Relaxed structures: amorphous W57B31Nb12

A learned potential made each cell by melting and quenching, and DFT then relaxed it at 0 K.

A cell of the glass, with its volume free (B30Nb12W56), relaxed in r2SCAN:
98
Lattice="10.9522 0 0 0 10.9522 0 0 0 10.9522" pbc="T T T"
W 3.184 8.994 0.034
W 6.701 4.216 0.3
W 0.743 5.687 0.347
W 8.949 8.035 0.395
B 10.731 3.676 0.498
B 5.142 8.175 0.664
W 8.316 10.843 0.654
W 2.477 3.477 0.774
W 3.875 6.13 0.91
Nb 0.124 10.018 0.958
W 9.143 5.392 1.07
W 4.975 10.551 1.116
W 8.858 2.697 1.161
W 0.41 1.677 1.325
W 6.551 6.699 1.558
B 3.867 1.558 1.751
W 1.658 7.851 1.768
W 6.601 1.558 2.011
W 4.719 3.806 2.067
B 10.356 8.126 2.09
B 9.231 9.423 2.376
W 6.976 9.549 2.618
W 4.206 8.098 2.681
W 2.647 10.575 2.655
W 10.843 3.803 2.831
W 2.464 5.306 2.921
W 7.316 4.24 3.038
B 0.674 0.35 3.129
W 2.182 2.27 3.324
Nb 0.083 6.326 3.298
Nb 9.403 0.734 3.388
Nb 8.49 7.227 3.361
B 6.169 7.751 3.616
B 7.302 2.239 3.985
Nb 0.079 9.21 3.968
W 4.974 1.988 4.058
B 3.783 3.843 4.103
B 8.64 9.577 4.122
Nb 5.282 5.712 4.292
W 4.835 10.072 4.357
B 3.249 0.706 4.639
B 9.246 5.359 4.703
B 0.304 2.54 4.87
Nb 2.575 7.526 4.934
B 4.929 7.942 4.879
W 7.149 0.323 5.002
W 9 3.132 5.044
B 3.053 5.099 5.005
B 7.466 4.993 5.182
W 1.161 0.459 5.42
W 0.839 4.875 5.551
W 7.139 8.433 5.562
B 8.172 6.529 5.7
B 10.059 1.338 5.76
W 10.254 7.184 5.822
W 2.807 2.798 5.863
Nb 6.19 3.183 6.122
W 9.286 10.171 6.183
W 4.483 0.638 6.592
B 1.377 6.887 6.684
W 4.774 8.627 6.941
W 8.874 4.841 7.039
W 3.705 5.511 6.986
W 6.393 6.072 6.99
W 0.006 2.885 7.237
Nb 0.576 9.202 7.271
B 2.893 9.973 7.317
B 10.519 0.622 7.434
W 8.389 1.792 7.485
B 1.909 4.147 7.6
W 6.905 10.37 7.779
W 1.817 0.881 8.043
W 8.932 7.772 8.078
B 6.661 8.017 8.107
B 5.973 1.583 8.201
W 0.334 5.791 8.268
W 2.672 7.851 8.255
Nb 3.792 2.713 8.434
W 6.292 3.926 8.701
B 2.137 9.857 9.075
W 9.318 10.132 9.11
W 4.351 10.551 9.087
W 2.835 5.149 9.454
Nb 4.92 6.94 9.466
B 0.577 10.466 9.483
W 1.092 3.293 9.611
W 9.361 4.118 9.561
W 7.586 6.176 9.62
W 10.344 1.399 9.791
W 0.415 8.174 9.912
W 7.607 1.873 9.978
B 9.866 6.428 9.983
B 6.301 0.122 10.242
W 6.734 8.907 10.293
B 2.344 7.055 10.475
B 4.494 4.168 10.558
Nb 2.411 0.776 10.688
W 4.99 1.963 10.71

A cell of the glass, with its volume free (B32Nb12W58), relaxed in r2SCAN:
102
Lattice="11.0623 0 0 0 11.0623 0 0 0 11.0623" pbc="T T T"
B 0.968 10.257 0.013
W 6.898 3.02 0.163
Nb 0.891 4.297 0.514
W 6.205 0.154 0.582
W 0.52 1.391 0.624
W 3.723 4.368 0.615
B 2.421 6.239 0.593
B 2.596 2.282 0.824
W 9.049 4.665 0.786
W 1.76 8.447 1.076
B 8.792 8.446 1.131
W 8.806 1.156 1.179
W 6.222 5.392 1.19
W 6.451 8.316 1.313
W 10.539 6.931 1.391
B 10.23 2.98 1.579
B 7.978 10.064 1.568
W 10.38 10.192 1.59
W 4.549 1.703 1.747
W 4.286 9.749 1.945
B 6.818 1.723 2.139
B 6.054 3.325 2.178
W 2.15 0.207 2.354
Nb 4.005 7.078 2.647
W 8.23 6.578 2.688
Nb 1.753 5.761 2.829
W 8.296 3.217 2.919
W 2.182 2.997 2.956
B 2.453 8.993 3.03
B 6.112 6.099 3.192
W 4.519 4.372 3.3
W 6.354 10.717 3.336
W 10.916 1.791 3.432
Nb 10.499 4.728 3.362
Nb 8.731 9.053 3.481
B 4.08 0.663 3.657
W 0.464 9.808 3.912
W 5.927 2.232 4.155
W 6.154 8.111 4.204
W 8.706 0.7 4.297
B 5.23 6.012 4.617
W 3.588 9.766 4.714
W 2.001 7.678 4.806
W 7.483 5.077 4.893
B 3.539 2.978 4.989
B 9.448 3.424 4.986
W 10.454 7.441 4.978
B 0.877 5.705 5.062
W 2.033 1.07 5.195
B 7.829 2.686 5.214
B 10.866 0.35 5.253
B 4.228 7.586 5.27
B 7.447 9.86 5.275
W 3.2 5.355 5.431
W 1.112 3.556 5.516
W 4.607 0.938 5.935
W 8.035 7.68 5.988
W 9.503 9.986 6.266
Nb 5.721 3.775 6.425
W 10.046 5.128 6.449
W 7.162 0.73 6.477
B 8.271 3.689 6.647
W 5.549 9.379 6.564
Nb 1.13 9.607 6.59
W 5.656 6.528 6.668
Nb 10 1.932 6.777
W 1.111 6.439 7.194
B 1.367 1.708 7.424
Nb 3.25 3.136 7.374
B 3.958 5.341 7.569
W 3.503 7.639 7.602
B 7.574 9.644 7.742
B 5.32 1.88 7.821
W 3.157 0.157 7.911
W 7.797 5.61 7.899
W 9.787 7.75 7.929
B 9.267 3.86 8.206
W 0.51 3.741 8.259
B 10.68 9.69 8.32
W 7.37 2.616 8.518
W 8.973 0.119 8.64
W 6.302 8.014 8.844
W 5.917 10.985 8.828
B 4.269 9.328 8.99
W 0.595 0.394 9.124
Nb 1.637 8.646 9.18
Nb 5.531 5.006 9.382
W 2.454 5.516 9.399
W 10.377 5.674 9.556
W 2.176 2.47 9.678
B 8.172 4.46 9.775
W 4.655 2.145 9.98
W 9.759 2.602 10.106
B 7.723 1.135 10.183
W 7.86 9.647 10.335
W 10.379 8.721 10.404
W 8.157 6.833 10.535
B 5.296 9.491 10.509
B 0.966 6.757 10.696
B 5.997 6.819 10.677
W 4.009 7.613 10.667
Nb 3.238 10.833 10.676

A cell of the glass, with its volume free (B30Nb12W56), relaxed in r2SCAN:
98
Lattice="10.9569 0 0 0 10.9569 0 0 0 10.9569" pbc="T T T"
W 10.24 1.863 0.045
B 10.777 9.233 0.126
B 8.861 3.485 0.171
W 7.321 4.979 0.339
W 7.305 0.329 0.536
W 1.562 0.269 0.59
B 3.068 8.097 0.652
W 4.81 3.855 0.76
Nb 10.015 6.962 0.766
W 1.887 3.112 0.915
W 5.573 9.316 0.868
B 3.268 9.783 1.174
W 4.313 1.043 1.354
W 10.338 4.377 1.494
Nb 2.215 5.863 1.526
W 9.609 10.595 1.705
W 1.031 8.646 1.924
Nb 7.984 2.614 2.032
Nb 6.749 7.006 2.029
B 7.665 9.361 1.952
B 4.552 5.787 2.29
B 8.294 5.167 2.414
B 2.465 1.671 2.519
W 0.091 1.9 2.65
W 4.033 7.985 2.576
B 5.555 2.444 2.718
B 0.308 6.591 2.825
W 6.692 0.405 3.049
W 3.565 3.707 3.111
W 9.381 8.168 3.131
B 4.714 10.243 3.089
W 2.472 10.48 3.092
W 6.25 4.494 3.183
B 9.74 5.873 3.201
B 0.213 10.626 3.338
B 8.259 9.979 3.618
W 0.84 4.42 3.796
W 6.366 8.811 3.851
W 2.038 7.358 4.142
W 9.02 3.953 4.221
W 9.378 0.72 4.449
Nb 4.35 1.383 4.555
W 7.894 6.506 4.588
Nb 1.644 1.256 4.846
B 10.707 2.651 4.837
W 4.992 6.476 4.809
W 6.976 2.295 4.941
B 2.917 3.211 5.126
W 0.525 9.387 5.092
W 3.74 9.368 5.113
W 10.674 6.578 5.221
B 6.811 4.735 5.271
W 8.757 8.983 5.607
W 2.34 5.284 5.783
B 9.102 2.451 5.927
W 4.881 4.006 5.969
B 6.622 8.07 6.019
W 6.162 10.519 6.002
B 3.312 7.378 6.071
W 10.602 4.204 6.586
B 1.472 10.735 6.689
W 10.954 1.555 6.785
B 10.537 7.967 6.902
W 7.731 3.871 7.098
W 8.172 0.807 7.245
W 2.869 2.639 7.241
W 8.77 6.501 7.247
W 3.664 0.033 7.324
W 6.203 6.192 7.314
W 5.592 1.969 7.498
W 4.8 8.501 7.55
Nb 1.789 8.575 7.509
W 10.336 10.128 7.535
B 1.815 4.425 7.718
W 3.566 6.056 7.889
B 9.487 2.804 8.01
W 7.534 8.964 8.033
W 0.596 6.072 8.182
B 9.953 1.29 8.806
W 1.332 0.51 8.916
B 7.43 5.136 8.92
W 0.662 3.131 9.078
W 5.395 4.14 9.056
W 10.055 7.982 9.208
Nb 5.948 10.888 9.212
W 9.548 4.79 9.472
Nb 7.728 2.439 9.576
B 0.815 9.455 9.618
W 3.498 1.785 9.711
B 5.584 8.673 9.652
W 2.745 4.582 9.842
Nb 3.398 9.608 9.846
W 9.121 10.468 9.827
Nb 7.432 7.204 9.95
W 1.713 7.307 10.124
B 5.593 2.038 10.327
B 0.643 5.211 10.612
Nb 4.636 6.684 10.576

A cell of the glass, with its volume free (B32Nb12W58), relaxed in r2SCAN:
102
Lattice="11.0917 0 0 0 11.0917 0 0 0 11.0917" pbc="T T T"
B 9.867 1.217 0.135
W 0.568 8.578 0.053
W 1.659 5.511 0.57
Nb 3.278 7.754 0.706
Nb 3.895 3.336 0.786
W 8.621 7.929 0.982
W 10.607 3.037 1.163
W 6.48 4.678 1.352
W 9.223 5.282 1.438
B 4.067 5.543 1.491
B 10.836 6.938 1.481
W 6.276 1.783 1.623
Nb 0.21 10.975 1.551
W 3.49 0.57 1.672
B 2.205 9.767 1.674
B 10.389 8.692 1.954
W 6.901 9.977 2.043
B 8.355 3.279 2.101
W 5.681 7.164 2.223
W 8.839 1.093 2.328
B 2.745 4.495 2.424
W 1.664 2.52 2.485
B 7.722 6.319 2.55
W 0.576 5.248 2.954
W 1.144 8.25 2.985
W 3.943 9.211 3.026
B 5.293 0.004 3.053
B 7.666 7.95 3.134
W 3.094 6.527 3.325
W 4.89 4.514 3.477
W 9.138 9.637 3.519
W 4.218 2.009 3.651
W 9.976 3.349 3.848
W 9.636 6.81 3.793
W 7.22 3.237 3.937
W 1.774 10.827 3.875
W 6.339 9.164 4.441
B 0.902 2.245 4.546
B 4.815 7.504 4.453
W 6.871 0.742 4.592
W 10.435 0.689 4.671
W 2.375 3.951 4.686
W 6.792 6.322 4.65
B 10.569 5.11 5.095
W 4.178 10.966 5.097
W 1.312 6.346 5.289
B 6.078 4.426 5.507
Nb 0.024 8.964 5.543
W 4.244 5.765 5.789
Nb 3.01 8.453 5.773
W 8.527 4.689 5.967
W 4.557 2.795 6.085
B 6.785 2.947 6.146
B 1.904 10.482 6.104
W 8.45 7.522 6.226
W 2.144 1.606 6.292
B 5.979 10.34 6.328
W 8.793 1.987 6.364
W 0.055 3.329 6.486
Nb 8.303 10.209 6.61
W 5.731 8.06 6.784
B 1.178 7.599 7.125
W 10.888 0.316 7.287
W 10.795 5.923 7.305
W 6.196 1.151 7.451
Nb 2.625 4.536 7.551
Nb 6.367 5.27 7.689
Nb 3.909 10.836 7.675
B 7.29 3.003 7.824
B 4.254 6.484 8.027
B 6.121 9.918 8.006
W 10.349 8.434 8.144
W 1.676 9.472 8.132
B 1.093 2.209 8.234
B 8.726 6.356 8.188
B 10.395 2.277 8.368
B 1.878 0.699 8.639
W 9.011 4.039 8.589
W 8.493 1.2 8.928
W 3.572 2.318 8.935
W 7.672 8.319 8.943
B 9.125 10.155 8.868
W 2.009 6.678 9.065
B 5.856 6.936 9.1
W 4.31 8.506 9.11
W 0.514 4.133 9.334
W 6.052 2.959 9.816
W 11.015 10.918 9.84
B 2.663 4.233 10.005
B 2.364 8.545 9.97
W 10.171 6.572 10.133
Nb 5.865 10.976 10.088
W 7.538 5.737 10.225
B 9.586 9.012 10.202
W 4.593 5.551 10.292
Nb 2.813 10.652 10.462
B 9.764 4.434 10.619
Nb 1.518 1.997 10.762
B 4.533 1.444 10.928
W 8.239 2.825 11.043
W 6.07 8.247 11
W 8.332 10.676 11.072

A cell of the glass, with its volume free (B30Nb12W56), relaxed in r2SCAN:
98
Lattice="10.9744 0 0 0 10.9744 0 0 0 10.9744" pbc="T T T"
W 1.411 9.974 0.11
B 3.818 9.789 0.221
W 5.616 0.127 0.382
W 6.903 5.381 0.487
B 9.009 1.269 0.611
W 1.175 3.218 0.584
B 4.658 4.638 0.552
B 3.606 3.123 0.683
Nb 10.813 7.424 0.662
W 2.594 7.795 0.83
B 7.348 9.374 0.823
W 9.792 10.124 1.011
B 1.367 1.11 1.066
W 9.843 4.662 1.155
B 4.363 1.71 1.309
B 8.628 6.634 1.373
B 7.05 7.551 1.377
Nb 2.626 5.167 1.534
W 7.77 2.91 2.02
W 7.745 0.242 2.079
Nb 4.991 6.531 2.078
B 0.614 10.916 2.07
W 10.428 1.897 2.24
Nb 3.026 10.657 2.302
W 5.185 3.774 2.443
W 5.644 9.239 2.375
W 2.611 2.382 2.706
B 1.336 6.745 2.687
W 8.538 8.529 2.738
W 0.643 8.877 2.924
W 5.486 1.18 3.132
W 7.582 5.528 3.114
W 10.088 6.399 3.247
B 9.375 3.905 3.313
W 0.711 4.35 3.386
B 1.197 0.524 3.617
W 3.217 7.983 3.569
B 7.642 1.481 3.974
W 9.903 10.808 4.006
B 5.585 5.561 4.149
B 4.582 2.68 4.487
W 3.563 4.588 4.489
Nb 6.242 7.8 4.569
W 7.34 10.282 4.582
Nb 6.805 3.537 4.728
W 4.519 10.1 4.696
B 4.209 6.544 5.046
W 2.914 1.33 5.105
W 0.21 1.938 5.088
W 1.439 6.76 5.086
W 10.081 8.213 5.227
W 1.688 9.817 5.166
W 9.635 4.774 5.419
W 5.878 1.195 5.823
W 1.493 3.997 5.948
W 8.673 1.671 5.963
W 3.933 8.245 6.408
Nb 5.951 5.846 6.473
B 5.774 10.061 6.609
W 4.335 3.141 6.835
W 0.118 0.161 7.033
B 10.048 9.266 7.131
W 8.157 10.333 7.129
W 10.958 5.929 7.331
W 3.491 10.902 7.342
W 3.099 5.856 7.385
W 1.15 8.397 7.446
B 8.575 5.237 7.465
W 7.276 3.402 7.561
W 8.817 7.539 7.623
Nb 10.143 3.263 7.806
W 1.785 1.996 7.851
B 1.401 4.356 8.088
W 6.428 8.634 8.131
B 8.562 1.371 8.295
B 4.966 4.695 8.309
B 4.806 7.194 8.291
Nb 6.024 0.874 8.503
B 3.929 1.896 8.623
B 1.578 10.771 8.866
W 6.752 5.878 8.954
W 3.235 8.842 9.126
B 10.585 7.325 9.202
W 10.35 9.546 9.283
B 0.899 3.281 9.384
W 3.067 3.818 9.53
W 9.273 5.503 9.614
B 1.172 8.043 9.799
W 1.027 5.602 9.906
Nb 10.853 1.241 10.01
W 5.51 3.227 10
W 4.113 6.114 10.115
W 8.04 10.795 10.052
Nb 8.138 2.784 10.155
B 10.437 3.712 10.184
W 8.368 7.934 10.373
W 3.122 1.038 10.452
Nb 5.561 8.28 10.633

A cell of the glass, with its volume free (B32Nb12W58), relaxed in r2SCAN:
102
Lattice="11.0725 0 0 0 11.0725 0 0 0 11.0725" pbc="T T T"
W 1.927 2.505 0.044
B 8.481 1.167 0.228
W 1.654 6.649 0.164
W 2.995 8.901 0.203
B 4.257 3.202 0.377
W 3.768 0.604 0.626
W 1.184 0.12 0.712
W 6.164 1.803 0.719
Nb 0.056 4.476 0.764
W 4.57 6.158 0.817
W 8.289 3.548 0.855
B 6.992 5.412 0.98
W 9.803 10.624 1.163
Nb 9.201 6.363 1.286
W 5.371 9.364 1.369
W 10.299 2.136 1.883
W 8.176 8.677 1.898
B 4.001 2.471 1.987
Nb 2.786 4.505 1.998
W 0.5 8.641 1.98
W 5.676 4.023 2.117
W 7.651 0.188 2.327
B 7.655 5.062 2.6
W 6.263 6.897 2.603
Nb 3.288 7.596 2.752
W 2.81 10.311 2.819
Nb 1.953 1.828 3.021
B 0.529 3.736 2.956
W 0.917 6.191 3.013
B 0.396 10.713 3.004
B 10.06 7.381 3.207
W 5.241 1.042 3.259
W 7.598 2.717 3.367
B 4.553 5.606 3.356
B 9.884 0.557 3.453
W 9.67 4.778 3.557
W 5.527 9.489 3.968
W 9.598 9.495 3.978
B 2.954 5.679 4.137
Nb 4.127 3.481 4.391
Nb 8.11 7.108 4.481
W 10.349 2.495 4.592
W 1.232 8.945 4.562
W 6.595 4.848 4.72
B 3.471 9.061 4.725
W 8.067 0.591 4.996
W 1.367 4.291 4.97
W 3.489 0.448 5.197
Nb 4.938 7.074 5.239
W 0.419 0.314 5.309
B 1.998 2.124 5.418
W 10.757 6.79 5.369
B 5.865 0.077 5.535
B 8.302 3.2 5.55
W 7.36 9.241 5.952
W 6.086 2.295 6.105
B 2.852 8.103 6.13
B 6.791 6.387 6.471
B 1.178 7.862 6.504
W 10.04 4.629 6.58
W 4.52 9.629 6.702
W 2.403 5.89 6.837
W 3.51 2.986 6.986
Nb 10.391 9.423 7.047
B 4.532 0.821 7.215
W 9.179 1.661 7.168
W 0.619 2.661 7.202
W 8.682 7.024 7.3
B 4.057 7.461 7.286
W 5.048 5.276 7.398
W 7.59 4.286 7.459
W 2.276 0.545 7.746
B 11.067 0.545 7.743
Nb 6.826 0.072 7.763
B 8.209 9.299 8.098
B 5.696 3.286 8.163
W 6.195 8.1 8.155
W 0.039 6.888 8.253
Nb 2.185 8.629 8.369
B 9.605 3.396 8.459
B 7.009 6.101 8.814
B 2.14 2.691 8.868
B 0.69 10.556 8.943
B 2.009 6.22 9.002
W 0.591 4.475 9.107
W 4.421 10.314 9.231
W 4.306 2.061 9.385
W 7.543 2.23 9.407
W 4.117 6.903 9.381
W 9.521 10.87 9.412
W 8.944 5.12 9.697
B 5.896 0.698 9.849
W 8.944 8.003 9.775
B 2.193 10.534 9.863
W 3.113 4.554 10.011
W 10.302 2.201 10.207
W 5.987 4.443 10.169
B 5.237 8.639 10.347
B 10.604 6.469 10.438
W 0.243 8.842 10.356
Nb 7.217 10.162 10.552
W 6.754 7.202 10.841
